Crystal record: K2AgOBr (P4/mmm)

K2AgOBr was modelled from K2NaOBr (P4/mmm; itself a constructed crystal) by replacing Na by Ag.

Method
VASP relaxed the cell in PBEsol, with PBE PAW potentials (O, K_sv, Br, Ag), a 520 eV cutoff, Gaussian smearing of 0.02 eV. That geometry also served for the hybrid HSE06 (Quantum ESPRESSO). A copy was also relaxed with the machine-learned potential MACE-MPA-0 and r2SCAN (VASP).

Computing times, on virtual CPUs of a shared Intel Xeon server
Method | k-points | One run
PBEsol (VASP) | 5×5×6 | not given
r2SCAN (VASP) | 5×5×6 | not given
HSE06 (Quantum ESPRESSO) | 3×3×3 | 3.1 min on 6 CPUs
DD-RSH-CAM (VASP) | 3×3×3 | not given
MACE-MPA-0 | n/a | under 1 s on 1 CPU
One run is the wall time to compute the 5-atom cell from scratch, at fixed geometry with those k-points, plus any analysis of its bands, orbitals and charges, which differs between methods. One run of DD-RSH-CAM (VASP) leaves out the run for its permittivity.

The HSE06 k-mesh misses a band edge, which was reached by a step of 0.37 eV along the PBEsol bands. The formation energy's elemental references include the Br2 molecule.

Properties
Property | PBEsol | HSE06 | MACE-MPA-0 | r2SCAN
Band gap (eV) | 0.91 | 2.36 | n/a | 1.35
Formation energy (eV/atom) | −1.170 | n/a | −1.239 | −1.326
Volume per atom (Å³) | 24.10 | n/a | 26.62 | 24.58
Mean static permittivity | 7.9 | n/a | n/a | n/a
Bulk modulus (GPa) | 32 | n/a | 24 | 33
Harmonic-mean electron mass (m_e) | 0.342 | n/a | n/a | 0.354
Mean electronic permittivity | 3.63 | n/a | n/a | n/a
Shear modulus (GPa) | 18 | n/a | 14 | 19
Debye temperature from elasticity (K) | 247 | n/a | 224 | 251

In PBEsol the gap is indirect; the valence edge is mainly O p and Ag d. The hybrid DD-RSH-CAM in the program VASP disagrees on the band gap, giving 4.05 eV.

Stability
At 0 K, PBEsol finds no imaginary vibration at the zone centre.

Structure
Tetragonal, P4/mmm (No. 123), with a = 5.459 Å, c = 4.044 Å
O 1b (0, 0, 1/2)
Ag 1a (0, 0, 0)
K 2e (0, 1/2, 1/2)
Br 1c (1/2, 1/2, 0)

K has 4 Br at 3.40 and 2 O at 2.73 Å.